Relaxed structures: Fm-3m YSe(100) on Fm-3m YP(100)

1 cell of YSe(100) on 1 of YP(100), with [01-1] along [011]; the film is strained by −1.2% and −1.2% in the plane and +0.5% along its normal. The learned potential PET-MAD placed the film on the substrate, for up to three pairs of terminations. DFT then relaxed up to 6 Å on each side of the interface, with the rest of the substrate held and the rest of the film rigid, and the same atoms of each slab alone.

The interface (5 P, 5 Se and 10 Y atoms), relaxed in r2SCAN+rVV10:
20
Lattice="4.009 0 0 0 4.009 0 0 0 40.32" pbc="T T F"
P 2.005 2.008 7.201
Y 4.008 0.004 7.319
Y 2.004 2.006 10.047
P 4.006 0.002 10.073
Y 0 0 12.892
P 2.005 2.005 12.892
P 0.001 0.001 15.736
Y 2.005 2.006 15.703
Y 0.001 0.002 18.487
P 2.006 2.006 18.602
Se 0.002 0.003 21.433
Y 2.006 2.008 21.357
Y 0.004 0.005 24.34
Se 2.009 2.009 24.27
Se 0.004 0.004 27.169
Y 2.009 2.009 27.169
Se 2.007 2.003 29.964
Y 0.004 4.006 30.13
Y 2.007 2.005 32.694
Se 0.003 0.001 33.117

The strained slab of Fm-3m YSe(100) alone (5 Se and 5 Y atoms), relaxed in r2SCAN+rVV10:
10
Lattice="4.009 0 0 0 4.009 0 0 0 25.6" pbc="T T F"
Se 0.011 0.008 6.824
Y 2.016 2.013 7.295
Y 0.012 0.008 9.834
Se 2.016 2.012 10.013
Se 0.013 0.011 12.806
Y 2.017 2.016 12.806
Se 2.016 2.01 15.601
Y 0.012 0.004 15.767
Y 2.016 2.012 18.33
Se 0.012 0.008 18.753
